Relaxed surfaces of Hf2SiMo2O12 (Pbcn)

Miller indices refer to the conventional cell with roughly a = 13.1 Å, b = 9.4 Å, c = 9.4 Å. A slab's termination, or an adsorbate's site, needn't be the most stable one. Unless it was free, the lattice is the bulk crystal's, which may come from another functional.

A (100) slab (8 Hf, 8 Mo, 48 O and 4 Si atoms), relaxed in r2SCAN:
68
Lattice="9.4025 0 0 0 9.4051 0 0 0 28.1715" pbc="T T F"
O 7.818 4.325 7.436
O 1.585 9.027 7.436
O 8.181 1.768 8.611
O 1.222 6.471 8.611
Mo 8.553 3.517 8.715
O 0.929 3.768 8.655
Mo 0.85 8.22 8.715
O 8.474 8.471 8.655
Hf 6.967 0.259 9.482
O 5.536 1.59 9.531
Hf 2.435 4.961 9.482
O 3.866 6.292 9.531
O 3.608 3.431 9.675
O 5.795 8.133 9.675
O 7.932 4.151 10.292
O 1.47 8.853 10.292
Si 4.527 2.394 10.507
Si 4.876 7.097 10.507
O 7.689 0.437 11.339
O 3.543 1.368 11.295
O 1.714 5.14 11.339
O 5.86 6.071 11.295
O 5.442 3.193 11.596
O 3.961 7.896 11.596
Hf 6.801 4.532 11.964
Hf 2.602 9.235 11.964
O 0.8 0.992 12.623
O 8.603 5.695 12.623
Mo 8.469 1.153 12.796
Mo 0.934 5.855 12.796
O 8.034 2.841 12.9
O 1.368 7.543 12.9
O 3.218 0.261 13.959
O 6.185 4.964 13.959
O 7.919 0.261 14.213
O 1.483 4.964 14.213
O 3.333 2.841 15.271
O 6.07 7.543 15.271
Mo 3.767 1.153 15.376
Mo 5.635 5.855 15.376
O 5.501 0.992 15.548
O 3.901 5.695 15.548
Hf 2.099 4.532 16.207
Hf 7.303 9.235 16.207
O 0.741 3.193 16.575
O 8.662 7.896 16.575
O 2.988 0.437 16.832
O 6.415 5.14 16.832
O 8.244 1.368 16.877
O 1.159 6.071 16.877
Si 9.228 2.394 17.664
Si 0.175 7.097 17.664
O 3.231 4.151 17.879
O 6.171 8.853 17.879
O 8.309 3.431 18.496
O 1.093 8.133 18.496
O 0.835 1.59 18.64
O 8.568 6.292 18.64
Hf 2.266 0.259 18.69
Hf 7.137 4.961 18.69
Mo 3.852 3.517 19.457
O 5.63 3.768 19.517
Mo 5.551 8.22 19.457
O 3.772 8.471 19.517
O 3.48 1.768 19.56
O 5.923 6.471 19.56
O 3.117 4.325 20.736
O 6.286 9.027 20.736
